Relaxed structures: Pm-3m TlCl(110) on P3221 SiO2(10-10)

4 cells of TlCl(110) on 3 of SiO2(10-10), with [1-10] along [0001]; the film is strained by +0.3% and −3.7% in the plane and +1.5% along its normal. The learned potential PET-MAD placed the film on the substrate, for up to three pairs of terminations. DFT then relaxed up to 6 Å on each side of the interface, with the rest of the substrate held and the rest of the film rigid, and the same atoms of each slab alone.

The interface (28 Cl, 90 O, 45 Si and 28 Tl atoms), relaxed in r2SCAN+rVV10:
191
Lattice="0 5.3827 0 -14.622 0 0 0 0 53.76" pbc="T T F"
O -13.638 3.945 7.3
O -8.764 3.945 7.3
O -3.89 3.945 7.3
O -11.87 0.761 7.538
O -6.996 0.761 7.538
O -2.122 0.761 7.538
Si -13.154 5.165 8.089
Si -8.28 5.165 8.089
Si -3.406 5.165 8.089
Si -10.784 1.584 8.307
Si -5.91 1.584 8.307
Si -1.036 1.584 8.307
O -14.216 1.032 8.395
O -9.342 1.032 8.395
O -4.468 1.032 8.395
O -11.064 2.802 9.251
O -6.19 2.802 9.251
O -1.316 2.802 9.251
O -12.652 4.863 9.653
O -7.778 4.863 9.653
O -2.904 4.863 9.653
Si -11.986 3.586 10.348
Si -7.112 3.586 10.348
Si -2.238 3.586 10.348
O -12.996 2.469 10.923
O -8.122 2.469 10.923
O -3.248 2.469 10.923
O -11.05 4.16 11.535
O -6.176 4.16 11.535
O -1.302 4.16 11.535
O -10.09 1.18 12.058
O -5.216 1.18 12.058
O -0.342 1.18 12.058
Si -13.493 1.802 12.303
Si -8.619 1.802 12.303
Si -3.745 1.802 12.303
Si -11.053 0 12.604
Si -6.179 0 12.604
Si -1.305 0 12.604
O -12.53 0.604 12.83
O -7.656 0.604 12.83
O -2.782 0.604 12.83
O -13.515 2.984 13.398
O -8.641 2.984 13.398
O -3.767 2.984 13.398
O -10.51 4.779 13.996
O -5.636 4.779 13.996
O -0.762 4.779 13.996
Si -14.449 3.588 14.564
Si -9.575 3.588 14.564
Si -4.701 3.588 14.564
O -10.51 2.398 15.132
O -5.636 2.398 15.132
O -0.762 2.398 15.132
O -13.515 4.193 15.73
O -8.641 4.193 15.73
O -3.767 4.193 15.73
O -12.53 1.19 16.299
O -7.656 1.19 16.299
O -2.782 1.19 16.299
Si -11.053 1.794 16.525
Si -6.179 1.794 16.525
Si -1.305 1.794 16.525
Si -13.49 0 16.825
Si -8.616 0 16.825
Si -3.742 0 16.825
O -10.093 0.604 17.051
O -5.219 0.604 17.051
O -0.345 0.604 17.051
O -11.078 2.984 17.619
O -6.204 2.984 17.619
O -1.33 2.984 17.619
O -12.947 4.779 18.217
O -8.073 4.779 18.217
O -3.199 4.779 18.217
Si -12.012 3.588 18.785
Si -7.138 3.588 18.785
Si -2.264 3.588 18.785
O -12.947 2.398 19.353
O -8.073 2.398 19.353
O -3.199 2.398 19.353
O -11.078 4.193 19.951
O -6.204 4.193 19.951
O -1.33 4.193 19.951
O -10.093 1.19 20.52
O -5.219 1.19 20.52
O -0.345 1.19 20.52
Si -13.49 1.794 20.746
Si -8.616 1.794 20.746
Si -3.742 1.794 20.746
Si -11.053 0 21.046
Si -6.179 0 21.046
Si -1.305 0 21.046
O -12.53 0.604 21.272
O -7.656 0.604 21.272
O -2.782 0.604 21.272
O -13.515 2.984 21.84
O -8.641 2.984 21.84
O -3.767 2.984 21.84
O -10.502 4.786 22.437
O -5.634 4.778 22.438
O -0.768 4.772 22.437
Si -14.461 3.575 23.005
Si -9.588 3.579 23
Si -4.699 3.591 23.012
O -10.538 2.383 23.519
O -0.771 2.358 23.523
O -5.635 2.429 23.64
O -8.657 4.14 24.189
O -13.562 4.161 24.207
O -3.76 4.204 24.17
O -7.627 1.1 24.707
O -12.553 1.16 24.659
O -2.766 1.185 24.76
Si -11.083 1.772 24.907
Si -1.288 1.809 24.949
Si -6.2 1.777 25.001
Si -13.495 0.001 25.271
Si -8.65 5.358 25.264
Si -3.713 5.375 25.276
O -10.13 0.575 25.413
O -5.181 0.63 25.542
O -0.339 0.63 25.509
O -1.336 3.077 25.95
O -11.136 2.968 25.996
O -6.325 2.902 26.178
O -8.164 4.722 26.669
O -3.235 4.744 26.689
O -12.895 4.798 26.656
Si -12.205 3.407 27.13
Si -7.589 3.291 27.155
Si -2.24 3.555 27.208
O -8.56 2.098 27.408
O -13.156 2.278 27.638
O -2.936 2.375 27.978
Tl -4.989 1.16 28.438
Cl -0.88 4.525 28.483
Cl -11.02 4.019 28.804
Cl -6.795 3.824 29.057
Tl -8.954 1.14 29.467
Tl -13.132 1.069 29.553
Tl -1.958 1.93 30.239
Cl -3.64 4.642 30.382
Cl -10.936 1.913 32.669
Cl -7.316 1.895 32.663
Tl -5.487 4.572 32.687
Cl -14.511 1.948 32.845
Tl -12.722 4.584 32.827
Tl -9.048 4.572 32.806
Cl -3.627 1.94 32.907
Tl -1.815 4.636 32.868
Tl -12.751 1.912 35.45
Tl -9.096 1.912 35.45
Tl -5.44 1.912 35.45
Tl -1.785 1.912 35.45
Cl -14.579 4.604 35.45
Cl -10.924 4.604 35.45
Cl -7.268 4.604 35.45
Cl -3.613 4.604 35.45
Cl -14.579 1.912 38.175
Cl -10.924 1.912 38.175
Cl -7.268 1.912 38.175
Cl -3.613 1.912 38.175
Tl -12.751 4.604 38.175
Tl -9.096 4.604 38.175
Tl -5.44 4.604 38.175
Tl -1.785 4.604 38.175
Tl -12.751 1.912 40.9
Tl -9.096 1.912 40.9
Tl -5.44 1.912 40.9
Tl -1.785 1.912 40.9
Cl -14.579 4.604 40.9
Cl -10.924 4.604 40.9
Cl -7.268 4.604 40.9
Cl -3.613 4.604 40.9
Cl -14.582 1.912 43.727
Cl -10.926 1.912 43.727
Cl -7.271 1.912 43.727
Cl -3.615 1.912 43.727
Tl -12.749 4.605 43.675
Tl -9.094 4.605 43.675
Tl -5.438 4.605 43.675
Tl -1.783 4.605 43.675
Tl -12.758 1.908 46.345
Tl -9.103 1.908 46.345
Tl -5.447 1.908 46.345
Tl -1.792 1.908 46.345
Cl -14.586 4.604 46.289
Cl -10.931 4.604 46.289
Cl -7.275 4.604 46.289
Cl -3.62 4.604 46.289

The strained slab of Pm-3m TlCl(110) alone (28 Cl and 28 Tl atoms), relaxed in r2SCAN+rVV10:
56
Lattice="0 5.3827 0 -14.622 0 0 0 0 30.24" pbc="T T F"
Tl -0.194 2.469 6.971
Tl -7.509 2.556 6.984
Tl -11.164 2.727 7.005
Tl -3.848 2.686 6.99
Cl -9.341 5.348 7.038
Cl -12.982 5.359 7.043
Cl -5.664 5.374 7.044
Cl -2.038 5.354 7.034
Cl -12.988 2.633 9.596
Cl -9.338 2.637 9.581
Cl -5.682 2.646 9.6
Cl -2.03 2.624 9.585
Tl -7.509 5.308 9.638
Tl -3.849 5.346 9.648
Tl -0.194 5.267 9.636
Tl -11.163 5.362 9.65
Tl -11.159 2.633 12.41
Tl -7.504 2.633 12.41
Tl -3.848 2.633 12.41
Tl -0.193 2.633 12.41
Cl -12.987 5.324 12.41
Cl -9.332 5.324 12.41
Cl -5.676 5.324 12.41
Cl -2.021 5.324 12.41
Cl -12.987 2.633 15.134
Cl -9.332 2.633 15.134
Cl -5.676 2.633 15.134
Cl -2.021 2.633 15.134
Tl -11.159 5.324 15.134
Tl -7.504 5.324 15.134
Tl -3.848 5.324 15.134
Tl -0.193 5.324 15.134
Tl -11.159 2.633 17.859
Tl -7.504 2.633 17.859
Tl -3.848 2.633 17.859
Tl -0.193 2.633 17.859
Cl -12.987 5.324 17.859
Cl -9.332 5.324 17.859
Cl -5.676 5.324 17.859
Cl -2.021 5.324 17.859
Tl -11.158 5.326 20.635
Tl -7.502 5.326 20.635
Tl -3.847 5.326 20.635
Tl -0.191 5.326 20.635
Cl -12.99 2.633 20.686
Cl -9.334 2.633 20.686
Cl -5.679 2.633 20.686
Cl -2.023 2.633 20.686
Cl -12.994 5.325 23.249
Cl -9.339 5.325 23.249
Cl -5.683 5.325 23.249
Cl -2.028 5.325 23.249
Tl -11.167 2.628 23.305
Tl -7.511 2.628 23.305
Tl -3.856 2.628 23.305
Tl -0.2 2.628 23.305

The interface (28 Cl, 90 O, 45 Si and 28 Tl atoms), relaxed in r2SCAN+rVV10:
191
Lattice="0 5.3827 0 -14.622 0 0 0 0 53.76" pbc="T T F"
O -10.149 4.505 6.856
O -5.275 4.505 6.856
O -0.401 4.505 6.856
Si -9.779 3.753 8.107
Si -4.905 3.753 8.107
Si -0.031 3.753 8.107
O -10.487 2.419 8.649
O -5.613 2.419 8.649
O -0.739 2.419 8.649
O -13.547 4.196 9.203
O -8.673 4.196 9.203
O -3.799 4.196 9.203
O -12.494 1.178 9.793
O -7.62 1.178 9.793
O -2.746 1.178 9.793
Si -11.027 1.794 10.039
Si -6.153 1.794 10.039
Si -1.279 1.794 10.039
Si -13.462 5.38 10.315
Si -8.588 5.38 10.315
Si -3.714 5.38 10.315
O -10.067 0.599 10.546
O -5.193 0.599 10.546
O -0.319 0.599 10.546
O -11.06 2.972 11.142
O -6.186 2.972 11.142
O -1.312 2.972 11.142
O -12.926 4.76 11.698
O -8.052 4.76 11.698
O -3.178 4.76 11.698
Si -12.003 3.579 12.302
Si -7.129 3.579 12.302
Si -2.255 3.579 12.302
O -12.946 2.396 12.866
O -8.072 2.396 12.866
O -3.198 2.396 12.866
O -11.078 4.193 13.466
O -6.204 4.193 13.466
O -1.33 4.193 13.466
O -10.093 1.19 14.035
O -5.219 1.19 14.035
O -0.345 1.19 14.035
Si -13.49 1.794 14.261
Si -8.616 1.794 14.261
Si -3.742 1.794 14.261
Si -11.053 0 14.561
Si -6.179 0 14.561
Si -1.305 0 14.561
O -12.53 0.604 14.787
O -7.656 0.604 14.787
O -2.782 0.604 14.787
O -13.515 2.984 15.355
O -8.641 2.984 15.355
O -3.767 2.984 15.355
O -10.51 4.779 15.953
O -5.636 4.779 15.953
O -0.762 4.779 15.953
Si -14.449 3.588 16.521
Si -9.575 3.588 16.521
Si -4.701 3.588 16.521
O -10.51 2.398 17.09
O -5.636 2.398 17.09
O -0.762 2.398 17.09
O -13.515 4.193 17.688
O -8.641 4.193 17.688
O -3.767 4.193 17.688
O -12.53 1.19 18.256
O -7.656 1.19 18.256
O -2.782 1.19 18.256
Si -11.053 1.794 18.482
Si -6.179 1.794 18.482
Si -1.305 1.794 18.482
Si -13.49 0 18.782
Si -8.616 0 18.782
Si -3.742 0 18.782
O -10.093 0.604 19.008
O -5.219 0.604 19.008
O -0.345 0.604 19.008
O -11.078 2.984 19.576
O -6.204 2.984 19.576
O -1.33 2.984 19.576
O -12.947 4.779 20.174
O -8.073 4.779 20.174
O -3.199 4.779 20.174
Si -12.012 3.588 20.742
Si -7.138 3.588 20.742
Si -2.264 3.588 20.742
O -12.947 2.398 21.311
O -8.073 2.398 21.311
O -3.199 2.398 21.311
O -11.078 4.193 21.909
O -6.204 4.193 21.909
O -1.33 4.193 21.909
O -10.093 1.19 22.477
O -5.219 1.19 22.477
O -0.345 1.19 22.477
Si -13.49 1.794 22.703
Si -8.616 1.794 22.703
Si -3.742 1.794 22.703
Si -11.05 0.006 22.995
Si -1.301 0.005 22.997
Si -6.169 5.379 23.009
O -12.532 0.599 23.225
O -7.649 0.605 23.23
O -2.78 0.599 23.216
O -3.837 2.924 23.848
O -13.52 2.971 23.809
O -8.653 2.958 23.828
O -10.45 4.837 24.377
O -5.613 4.775 24.4
O -0.707 4.825 24.382
Si -4.768 3.535 25.016
Si -14.467 3.587 24.956
Si -9.594 3.605 24.968
O -10.649 2.521 25.508
O -0.874 2.485 25.495
O -5.791 2.476 25.675
O -13.501 4.136 26.153
O -3.735 4.074 26.16
O -8.626 4.168 26.159
O -2.944 1.229 26.409
O -12.721 1.283 26.557
Si -1.481 1.828 26.844
O -7.777 1.231 26.883
Si -11.221 1.873 26.877
Si -3.811 0.034 27.028
Si -13.647 0.078 27.043
Si -8.821 0.044 27.14
O -10.341 0.513 27.111
Si -6.238 1.779 27.084
O -5.343 0.416 27.238
O -0.552 0.506 27.153
O -1.537 2.739 28.133
O -11.178 2.8 28.151
O -6.054 2.674 28.383
Cl -2.984 5.147 28.921
Cl -13.126 5.025 29.042
Cl -8.624 4.865 29.138
Tl -4.077 2.541 29.93
Tl -0.283 2.395 30.003
Tl -10.973 1.933 30.217
Tl -7.389 2.34 30.39
Cl -5.746 5.131 30.848
Cl -1.975 2.659 33.107
Cl -12.974 2.683 33.247
Tl -3.875 5.32 33.156
Cl -5.673 2.593 33.343
Cl -9.377 2.684 33.321
Tl -11.128 5.328 33.34
Tl -7.492 5.301 33.27
Tl -0.231 5.332 33.322
Tl -11.167 2.635 35.919
Tl -7.512 2.635 35.919
Tl -3.856 2.635 35.919
Tl -0.201 2.635 35.919
Cl -12.995 5.327 35.919
Cl -9.339 5.327 35.919
Cl -5.684 5.327 35.919
Cl -2.029 5.327 35.919
Cl -12.995 2.635 38.644
Cl -9.339 2.635 38.644
Cl -5.684 2.635 38.644
Cl -2.029 2.635 38.644
Tl -11.167 5.327 38.644
Tl -7.512 5.327 38.644
Tl -3.856 5.327 38.644
Tl -0.201 5.327 38.644
Tl -11.167 2.635 41.369
Tl -7.512 2.635 41.369
Tl -3.856 2.635 41.369
Tl -0.201 2.635 41.369
Cl -12.995 5.327 41.369
Cl -9.339 5.327 41.369
Cl -5.684 5.327 41.369
Cl -2.029 5.327 41.369
Tl -11.165 5.328 44.145
Tl -7.51 5.328 44.145
Tl -3.854 5.328 44.145
Tl -0.199 5.328 44.145
Cl -12.998 2.635 44.196
Cl -9.342 2.635 44.196
Cl -5.687 2.635 44.196
Cl -2.031 2.635 44.196
Tl -11.174 2.631 46.814
Tl -7.519 2.631 46.814
Tl -3.863 2.631 46.814
Tl -0.208 2.631 46.814
Cl -13.002 5.327 46.758
Cl -9.347 5.327 46.758
Cl -5.691 5.327 46.758
Cl -2.036 5.327 46.758
